Relaxed structures from a DFT study of In on Nb's site at the top of the slip by 1/2[1-11] on (110) in Nb (Im-3m)

They can include metastable forms and reference structures, such as a clean host or a free molecule. Learned potentials proposed many of the starting structures, and made any amorphous part.

A guest at one site (InNb107), relaxed in r2SCAN with the slip held:
108
Lattice="7.6295 -5.3949 0 1.9074 10.7897 0 -1.4305 0 21.1812" pbc="T T T"
Nb 5.721 -4.045 1.069
Nb 1.914 -1.352 1.07
Nb 4.773 -1.352 1.074
Nb 7.62 -1.345 1.08
Nb 3.818 1.342 1.072
Nb 0.952 1.351 1.071
Nb 6.68 1.354 1.085
Nb 2.85 4.044 1.082
Nb 5.717 4.049 1.073
Nb 8.588 4.051 1.075
Nb 1.912 6.744 1.084
Nb 4.767 6.739 1.079
Nb 3.819 -2.702 3.4
Nb 6.674 -2.706 3.431
Nb 0.002 -0.001 3.402
Nb 2.872 -0.012 3.419
Nb 5.725 -0.012 3.422
Nb 1.922 2.721 3.383
Nb 4.765 2.699 3.41
Nb 7.607 2.678 3.385
Nb 0.95 5.399 3.428
Nb 3.81 5.407 3.423
Nb 6.669 5.403 3.419
Nb 2.869 8.099 3.429
Nb 8.529 4.021 5.646
Nb 5.729 -4.04 5.748
Nb 1.907 -1.361 5.743
Nb 4.782 -1.357 5.742
Nb 3.834 1.338 5.722
Nb 1.009 1.375 5.653
Nb 6.675 1.37 5.749
Nb 2.854 4.028 5.743
Nb 5.695 4.057 5.727
Nb 4.763 6.75 5.745
Nb 7.633 -1.351 5.761
Nb 1.902 6.748 5.758
In 0.001 -0.012 7.994
Nb 3.82 -2.694 8.098
Nb 6.676 -2.6 8.119
Nb 2.949 -0.071 8.08
Nb 5.761 0.079 8.11
Nb 1.891 2.597 8.085
Nb 4.766 2.703 8.076
Nb 7.643 2.799 8.083
Nb 3.77 5.324 8.109
Nb 0.948 5.399 8.112
Nb 6.593 5.464 8.088
Nb 2.866 7.988 8.104
Nb 5.249 -2.744 10.608
Nb 4.296 -0.016 10.601
Nb 7.153 -0.034 10.618
Nb 1.44 0.054 10.562
Nb 0.479 2.738 10.625
Nb 3.347 2.729 10.586
Nb 6.206 2.658 10.587
Nb 2.382 5.424 10.618
Nb 5.243 5.395 10.601
Nb 8.094 5.361 10.564
Nb 1.426 8.062 10.616
Nb 4.278 8.136 10.599
Nb 6.199 -1.365 12.945
Nb 3.331 -1.34 12.931
Nb -0.485 1.333 12.932
Nb 5.246 1.345 12.93
Nb 2.393 1.352 12.934
Nb 4.301 4.047 12.929
Nb 7.146 4.043 12.937
Nb 6.198 6.737 12.937
Nb 3.336 6.76 12.947
Nb 2.384 9.461 12.927
Nb 1.436 4.045 12.953
Nb 0.478 6.74 12.955
Nb 4.295 0.002 15.246
Nb 3.346 2.693 15.249
Nb 6.203 2.7 15.249
Nb 5.242 5.394 15.25
Nb 4.283 8.097 15.249
Nb 5.242 -2.7 15.25
Nb 1.428 0.003 15.252
Nb 7.155 -0.002 15.26
Nb 0.478 2.694 15.252
Nb 2.382 5.392 15.259
Nb 8.106 5.395 15.253
Nb 1.432 8.097 15.255
Nb 3.341 -1.347 17.584
Nb 6.196 -1.345 17.593
Nb -0.476 1.349 17.594
Nb 2.387 1.348 17.59
Nb 5.248 1.352 17.593
Nb 1.426 4.044 17.595
Nb 4.291 4.043 17.596
Nb 7.152 4.046 17.595
Nb 0.476 6.744 17.601
Nb 3.336 6.742 17.595
Nb 6.199 6.742 17.589
Nb 2.386 9.441 17.593
Nb 5.244 -2.696 19.916
Nb 1.433 -0.001 19.916
Nb 4.289 -0.004 19.924
Nb 7.149 0.003 19.925
Nb 0.474 2.699 19.922
Nb 3.337 2.695 19.922
Nb 6.202 2.7 19.927
Nb 2.384 5.398 19.928
Nb 5.245 5.393 19.92
Nb 8.108 5.395 19.923
Nb 1.435 8.092 19.924
Nb 4.292 8.089 19.923

A guest at one site (InNb107), relaxed in r2SCAN with the slip held:
108
Lattice="7.6295 -5.3949 0 1.9074 10.7897 0 -1.4305 0 21.1812" pbc="T T T"
Nb 8.571 4.026 1.042
Nb 2.872 4.066 1.039
Nb 5.728 -4.043 1.089
Nb 7.624 -1.35 1.082
Nb 1.916 -1.347 1.088
Nb 4.768 -1.35 1.052
Nb 0.958 1.349 1.072
Nb 3.807 1.344 1.084
Nb 6.671 1.351 1.075
Nb 5.719 4.048 1.079
Nb 1.908 6.743 1.075
Nb 4.772 6.744 1.077
Nb -0.026 -0.042 3.342
Nb 1.929 2.738 3.339
Nb 3.82 -2.696 3.42
Nb 6.688 -2.707 3.426
Nb 2.849 0.011 3.427
Nb 5.719 -0.002 3.417
Nb 4.77 2.699 3.413
Nb 7.636 2.708 3.424
Nb 0.95 5.395 3.408
Nb 3.809 5.387 3.42
Nb 6.675 5.392 3.416
Nb 2.865 8.092 3.412
Nb 5.641 -4.045 5.748
Nb 1.938 -1.412 5.738
Nb 4.768 -1.348 5.737
Nb 7.595 -1.286 5.738
In 0.957 1.353 5.746
Nb 3.896 1.35 5.74
Nb 6.699 1.369 5.739
Nb 5.723 4.047 5.74
Nb 1.909 6.74 5.734
Nb 4.746 6.722 5.741
Nb 2.842 4.011 5.751
Nb 8.601 4.078 5.756
Nb 3.822 -2.679 8.077
Nb 6.689 -2.704 8.084
Nb -0.016 -0.073 8.147
Nb 2.846 0.005 8.077
Nb 5.716 -0.012 8.072
Nb 4.773 2.699 8.099
Nb 7.636 2.7 8.078
Nb 0.949 5.403 8.096
Nb 3.808 5.394 8.081
Nb 6.67 5.397 8.102
Nb 2.866 8.08 8.093
Nb 1.925 2.765 8.155
Nb 5.244 -2.696 10.586
Nb 1.426 -0.007 10.588
Nb 4.292 0.002 10.579
Nb 7.145 0.001 10.589
Nb 0.472 2.705 10.595
Nb 3.356 2.695 10.629
Nb 6.201 2.699 10.589
Nb 2.388 5.383 10.592
Nb 5.249 5.394 10.59
Nb 8.091 5.4 10.629
Nb 1.427 8.099 10.589
Nb 4.299 8.091 10.588
Nb 3.34 -1.349 12.932
Nb 6.195 -1.341 12.934
Nb 2.378 1.339 12.946
Nb 5.24 1.349 12.935
Nb -0.476 1.357 12.946
Nb 1.428 4.047 12.932
Nb 7.155 4.042 12.942
Nb 4.293 4.051 12.945
Nb 0.478 6.742 12.931
Nb 3.341 6.741 12.932
Nb 6.204 6.746 12.939
Nb 2.387 9.436 12.936
Nb 7.148 0.007 15.244
Nb 2.382 5.394 15.247
Nb 4.294 8.087 15.246
Nb 5.244 -2.693 15.252
Nb 1.432 -0.007 15.252
Nb 4.289 0 15.25
Nb 0.474 2.702 15.251
Nb 3.337 2.698 15.253
Nb 6.2 2.699 15.252
Nb 5.247 5.395 15.254
Nb 8.111 5.394 15.253
Nb 1.434 8.087 15.251
Nb 3.339 -1.349 17.593
Nb 6.199 -1.346 17.583
Nb -0.478 1.346 17.593
Nb 5.24 1.346 17.593
Nb 2.382 1.351 17.584
Nb 1.427 4.049 17.588
Nb 4.29 4.049 17.59
Nb 7.156 4.044 17.592
Nb 0.477 6.742 17.583
Nb 3.343 6.748 17.593
Nb 6.201 6.744 17.59
Nb 2.387 9.434 17.59
Nb 5.247 -2.698 19.919
Nb 1.434 -0.001 19.917
Nb 4.29 0.001 19.923
Nb 7.144 0 19.92
Nb 0.477 2.697 19.914
Nb 3.337 2.697 19.921
Nb 6.199 2.702 19.924
Nb 2.381 5.392 19.923
Nb 5.246 5.4 19.923
Nb 8.109 5.393 19.918
Nb 1.434 8.09 19.925
Nb 4.294 8.092 19.927

A guest at one site (InNb107), relaxed in r2SCAN with the slip held:
108
Lattice="7.6295 -5.3949 0 1.9074 10.7897 0 -1.4305 0 21.1812" pbc="T T T"
Nb 0.987 1.386 0.995
Nb 8.548 4.005 0.996
Nb 5.738 -4.051 1.081
Nb 4.768 -1.354 1.076
Nb 1.896 -1.347 1.082
Nb 7.628 -1.347 1.07
Nb 3.818 1.341 1.071
Nb 6.678 1.359 1.084
Nb 2.855 4.04 1.084
Nb 5.718 4.054 1.078
Nb 1.906 6.743 1.076
Nb 4.772 6.75 1.08
Nb 3.816 -2.699 3.416
Nb 6.663 -2.617 3.418
In -0.001 -0.002 3.399
Nb 2.944 -0.005 3.412
Nb 5.743 0.024 3.425
Nb 1.905 2.681 3.422
Nb 4.768 2.697 3.431
Nb 7.631 2.716 3.427
Nb 0.952 5.397 3.431
Nb 3.792 5.373 3.426
Nb 6.594 5.397 3.421
Nb 2.878 8.013 3.423
Nb 5.733 -4.051 5.729
Nb 4.781 -1.358 5.733
Nb 1.899 -1.346 5.733
Nb 6.678 1.359 5.749
Nb 2.854 4.037 5.749
Nb 4.757 6.75 5.736
Nb 7.64 -1.356 5.756
Nb 3.824 1.338 5.752
Nb 0.991 1.38 5.802
Nb 8.551 4.017 5.809
Nb 5.71 4.056 5.756
Nb 1.896 6.753 5.761
Nb 3.817 -2.697 8.094
Nb 6.689 -2.71 8.08
Nb 0.001 -0.003 8.084
Nb 2.871 -0.031 8.068
Nb 5.733 -0.007 8.093
Nb 1.939 2.683 8.13
Nb 4.768 2.696 8.099
Nb 7.595 2.717 8.131
Nb 0.951 5.397 8.1
Nb 3.807 5.402 8.094
Nb 6.668 5.427 8.071
Nb 2.846 8.1 8.081
Nb 5.243 -2.704 10.58
Nb 1.423 0.016 10.583
Nb 4.277 0.007 10.581
Nb 7.148 -0.009 10.601
Nb 0.465 2.707 10.598
Nb 3.338 2.716 10.605
Nb 6.203 2.675 10.605
Nb 2.388 5.403 10.598
Nb 5.258 5.385 10.583
Nb 8.112 5.382 10.585
Nb 1.445 8.088 10.6
Nb 4.291 8.097 10.576
Nb 3.334 -1.344 12.923
Nb 6.19 -1.345 12.933
Nb -0.483 1.35 12.932
Nb 2.378 1.351 12.932
Nb 5.244 1.352 12.934
Nb 1.427 4.045 12.943
Nb 4.293 4.048 12.934
Nb 7.162 4.042 12.937
Nb 0.483 6.738 12.945
Nb 3.345 6.742 12.929
Nb 6.198 6.742 12.926
Nb 2.391 9.44 12.931
Nb 5.24 -2.689 15.238
Nb 1.428 0.002 15.238
Nb 4.284 0.005 15.245
Nb 0.47 2.7 15.247
Nb 3.336 2.699 15.247
Nb 5.249 5.391 15.242
Nb 8.109 5.393 15.244
Nb 1.437 8.083 15.247
Nb 4.293 8.089 15.242
Nb 7.15 0.002 15.252
Nb 6.206 2.698 15.254
Nb 2.389 5.39 15.258
Nb 3.338 -1.348 17.583
Nb 6.188 -1.346 17.592
Nb -0.479 1.347 17.575
Nb 2.383 1.342 17.588
Nb 5.245 1.36 17.597
Nb 1.423 4.037 17.599
Nb 7.159 4.05 17.585
Nb 4.292 4.055 17.594
Nb 0.481 6.741 17.597
Nb 3.342 6.74 17.59
Nb 6.2 6.748 17.576
Nb 2.39 9.433 17.577
Nb 5.241 -2.701 19.926
Nb 1.43 -0.014 19.925
Nb 4.287 0.003 19.926
Nb 7.147 0.003 19.926
Nb 0.491 2.712 19.884
Nb 3.334 2.699 19.923
Nb 6.182 2.686 19.886
Nb 2.383 5.394 19.931
Nb 5.25 5.407 19.931
Nb 8.112 5.393 19.911
Nb 1.44 8.093 19.931
Nb 4.295 8.089 19.9

A guest at one site (InNb107), relaxed in r2SCAN with the slip held:
108
Lattice="7.6295 -5.3949 0 1.9074 10.7897 0 -1.4305 0 21.1812" pbc="T T T"
Nb 4.767 -1.347 1.082
Nb 7.604 -1.262 1.075
In 0.954 1.349 1.083
Nb 3.906 1.347 1.075
Nb 6.699 1.375 1.082
Nb 2.851 4.024 1.079
Nb 5.724 4.046 1.079
Nb 8.595 4.067 1.081
Nb 1.907 6.741 1.079
Nb 4.746 6.716 1.082
Nb 7.539 6.749 1.081
Nb 3.839 9.353 1.078
Nb 3.815 -2.691 3.427
Nb 6.684 -2.704 3.417
Nb 2.849 0.008 3.415
Nb 5.72 -0.005 3.425
Nb 4.774 2.697 3.43
Nb 7.637 2.703 3.424
Nb 0.951 5.392 3.433
Nb 3.809 5.387 3.421
Nb 6.675 5.4 3.434
Nb 2.862 8.09 3.435
Nb -0.031 -0.035 3.495
Nb 1.938 2.732 3.498
Nb 5.724 -4.039 5.738
Nb 7.62 -1.354 5.737
Nb 1.914 -1.344 5.738
Nb 0.951 1.349 5.749
Nb 3.816 1.346 5.733
Nb 6.673 1.349 5.741
Nb 5.725 4.047 5.749
Nb 1.907 6.74 5.747
Nb 4.772 6.742 5.742
Nb 4.766 -1.349 5.765
Nb 8.573 4.03 5.781
Nb 2.873 4.062 5.778
Nb 3.815 -2.695 8.092
Nb 6.677 -2.698 8.094
Nb 0.004 -0.006 8.096
Nb 2.862 0.002 8.09
Nb 5.717 -0.001 8.09
Nb 1.906 2.702 8.094
Nb 4.769 2.696 8.089
Nb 7.632 2.705 8.087
Nb 0.94 5.4 8.087
Nb 3.812 5.389 8.086
Nb 6.677 5.394 8.091
Nb 2.874 8.087 8.087
Nb 5.244 -2.695 10.59
Nb 1.431 -0.001 10.591
Nb 4.287 -0.002 10.591
Nb 7.151 0.003 10.586
Nb 0.476 2.702 10.59
Nb 3.341 2.697 10.589
Nb 6.199 2.698 10.588
Nb 2.386 5.394 10.586
Nb 5.247 5.394 10.589
Nb 8.108 5.396 10.594
Nb 1.43 8.092 10.588
Nb 4.291 8.087 10.587
Nb 3.337 -1.349 12.932
Nb 6.199 -1.346 12.927
Nb -0.478 1.349 12.934
Nb 5.241 1.347 12.931
Nb 2.382 1.35 12.925
Nb 1.43 4.048 12.927
Nb 4.292 4.047 12.928
Nb 7.155 4.043 12.932
Nb 0.476 6.742 12.926
Nb 3.342 6.746 12.932
Nb 6.201 6.743 12.927
Nb 2.384 9.439 12.928
Nb 5.246 -2.698 15.242
Nb 1.432 -0.002 15.239
Nb 4.29 0.001 15.242
Nb 7.144 0.001 15.244
Nb 0.477 2.699 15.238
Nb 3.338 2.696 15.244
Nb 6.199 2.702 15.248
Nb 2.381 5.391 15.246
Nb 5.246 5.4 15.245
Nb 8.11 5.394 15.243
Nb 1.435 8.089 15.246
Nb 4.293 8.091 15.245
Nb 1.442 4.064 17.548
Nb 6.192 -1.351 17.597
Nb 3.34 -1.35 17.565
Nb -0.472 1.347 17.585
Nb 2.379 1.339 17.597
Nb 5.238 1.352 17.589
Nb 4.289 4.048 17.584
Nb 7.14 4.027 17.552
Nb 0.474 6.744 17.583
Nb 3.341 6.744 17.588
Nb 6.205 6.751 17.599
Nb 2.395 9.444 17.596
Nb 0.507 2.731 19.848
Nb 8.075 5.357 19.847
Nb 5.257 -2.703 19.933
Nb 1.422 0.005 19.934
Nb 4.29 -0.006 19.922
Nb 7.151 0.001 19.909
Nb 3.339 2.693 19.912
Nb 6.201 2.705 19.925
Nb 2.38 5.389 19.923
Nb 5.242 5.399 19.915
Nb 1.432 8.093 19.912
Nb 4.295 8.099 19.924

A guest at one site (InNb107), relaxed in r2SCAN with the slip held:
108
Lattice="7.6295 -5.3949 0 1.9074 10.7897 0 -1.4305 0 21.1812" pbc="T T T"
Nb 5.725 -4.039 1.086
Nb 7.625 -1.358 1.081
Nb 4.756 -1.343 1.072
Nb 0.966 1.344 1.069
Nb 6.679 1.343 1.091
Nb 2.859 4.048 1.09
Nb 5.716 4.035 1.082
Nb 8.578 4.05 1.094
Nb 4.77 6.744 1.095
Nb 1.912 6.753 1.083
Nb 3.85 1.386 1.157
Nb 3.784 9.406 1.155
Nb 3.82 -2.692 3.419
Nb 6.677 -2.699 3.447
Nb 0.004 0.008 3.418
Nb 2.858 0 3.43
Nb 5.717 -0.009 3.415
Nb 1.901 2.695 3.417
Nb 7.631 2.695 3.432
Nb 0.951 5.395 3.424
Nb 3.815 5.396 3.428
Nb 6.68 5.393 3.427
Nb 4.779 2.714 3.46
Nb 2.85 8.078 3.462
Nb 5.722 -4.048 5.747
Nb 4.768 -1.35 5.746
Nb 7.628 -1.349 5.742
Nb 3.812 1.348 5.748
Nb 6.676 1.343 5.743
Nb 0.95 1.351 5.748
Nb 2.856 4.048 5.741
Nb 5.721 4.042 5.741
Nb 8.582 4.048 5.747
Nb 1.911 6.748 5.742
Nb 4.778 6.745 5.744
Nb 1.908 -1.346 5.751
Nb 3.816 -2.698 8.09
Nb 6.676 -2.698 8.084
Nb 0.002 -0.003 8.092
Nb 2.861 0.003 8.086
Nb 5.722 0.003 8.086
Nb 1.905 2.701 8.087
Nb 4.764 2.696 8.085
Nb 7.628 2.695 8.091
Nb 0.953 5.394 8.082
Nb 3.817 5.396 8.089
Nb 6.678 5.393 8.087
Nb 2.862 8.092 8.086
Nb 5.245 -2.696 10.587
Nb 1.431 -0.003 10.585
Nb 4.29 0.003 10.579
Nb 7.15 0.002 10.584
Nb 0.475 2.698 10.581
Nb 3.337 2.698 10.585
Nb 6.2 2.7 10.58
Nb 2.382 5.394 10.582
Nb 5.246 5.395 10.589
Nb 8.106 5.392 10.585
Nb 1.435 8.094 10.586
Nb 4.294 8.088 10.584
Nb 3.341 -1.351 12.923
Nb 6.199 -1.347 12.924
Nb -0.477 1.35 12.924
Nb 2.383 1.346 12.92
Nb 5.246 1.346 12.924
Nb 1.421 4.045 12.927
Nb 4.288 4.042 12.929
Nb 7.153 4.052 12.927
Nb 0.477 6.748 12.93
Nb 3.343 6.741 12.93
Nb 6.201 6.744 12.929
Nb 2.387 9.442 12.923
Nb 5.244 -2.696 15.224
Nb 1.433 0 15.241
Nb 7.148 0.002 15.244
Nb 3.349 2.712 15.209
Nb 6.197 2.7 15.239
Nb 2.384 5.394 15.243
Nb 5.248 5.395 15.247
Nb 1.419 8.076 15.211
Nb 4.288 -0.008 15.253
Nb 0.472 2.692 15.252
Nb 8.111 5.404 15.256
Nb 4.298 8.095 15.254
Nb 2.415 1.384 17.515
Nb 2.349 9.404 17.513
Nb 6.196 -1.356 17.585
Nb 3.325 -1.344 17.602
Nb -0.464 1.343 17.599
Nb 5.25 1.345 17.577
Nb 1.429 4.045 17.575
Nb 4.286 4.037 17.588
Nb 7.149 4.052 17.58
Nb 3.34 6.742 17.581
Nb 0.483 6.754 17.589
Nb 6.203 6.752 17.59
Nb 5.245 -2.697 19.926
In 1.431 0 19.926
Nb 4.384 0 19.923
Nb 7.176 0.025 19.923
Nb 3.328 2.676 19.923
Nb 6.199 2.697 19.926
Nb 0.453 2.787 19.925
Nb 2.384 5.395 19.926
Nb 5.222 5.37 19.929
Nb 8.014 5.395 19.929
Nb 4.315 8.003 19.927
Nb 1.441 8.114 19.929
